Relaxed surfaces of CuScTi11O24 (P-1)

Miller indices refer to the conventional cell with roughly a = 10.3 Å, b = 7.7 Å, c = 11.7 Å, alpha = 90.0°, beta = 112.1°, gamma = 90.0°. A slab's termination, or an adsorbate's site, needn't be the most stable one. Unless it was free, the lattice is the bulk crystal's, which may come from another functional.

A (001) slab (2 Cu, 48 O, 2 Sc and 22 Ti atoms), relaxed in r2SCAN+U:
74
Lattice="7.6444 0 0 0.0146 10.4167 0 0 0 24.6744" pbc="T T F"
Cu 0.034 3.372 7.193
O 5.865 3.595 7.526
O 1.846 3.42 7.622
O 0.072 8.553 7.699
O 3.79 8.562 7.673
O 5.733 0.192 8.333
O 1.912 0.242 8.369
O 3.822 5.519 8.379
O 0.039 5.547 8.472
Ti 3.855 10.178 8.542
Ti 1.957 5.027 8.623
Ti 5.72 5.071 8.61
Ti 7.64 10.17 8.569
O 3.755 1.734 8.935
O 0.064 1.699 9.016
O 5.742 7.016 9.031
Ti 1.931 2.095 9.106
Sc 5.725 2.172 9.103
O 1.943 6.967 9.116
Ti 0.029 7.393 9.109
Ti 3.835 7.409 9.086
O 1.983 3.984 10.058
O 5.681 4.085 10.089
O 3.861 9.211 10.056
O 7.634 9.218 10.084
O 1.924 1.751 11.093
O 3.864 6.98 11.141
O 7.64 6.985 11.145
O 5.735 1.788 11.192
Ti 1.924 3.545 12.017
Ti 5.736 3.559 12.04
Ti 3.835 8.748 12.031
Ti 7.654 8.756 12.042
O 0.012 3.955 12.07
O 3.834 3.953 12.12
O 1.93 9.159 12.065
O 5.75 9.167 12.127
O 0.005 0.247 12.612
O 3.826 0.249 12.566
Ti 1.924 0.643 12.638
O 1.924 5.452 12.559
O 5.745 5.458 12.619
Ti 0.02 5.863 12.637
Ti 3.839 5.871 12.647
Ti 5.736 0.658 12.663
O 1.927 2.413 13.488
O 0.036 7.635 13.538
O 3.811 7.639 13.539
O 5.736 2.451 13.588
O 1.973 0.116 14.595
O 5.684 0.218 14.628
O 0.04 5.402 14.6
O 3.816 5.41 14.627
Sc 1.937 2.032 15.577
Ti 5.732 2.108 15.574
Ti 3.841 7.213 15.588
Ti 7.648 7.228 15.569
O 1.934 7.606 15.647
O 5.731 7.655 15.563
O 3.907 2.473 15.74
O 7.597 2.507 15.657
Ti 3.821 4.444 16.141
Ti 0.033 4.452 16.114
Ti 1.955 9.55 16.074
Ti 5.718 9.592 16.062
O 7.637 9.069 16.224
O 5.75 3.96 16.323
O 3.853 9.104 16.304
O 1.929 4.009 16.358
O 3.886 6.062 17.006
O 7.604 6.07 16.982
O 5.813 0.787 17.061
O 1.798 0.613 17.156
Cu 7.627 0.837 17.475
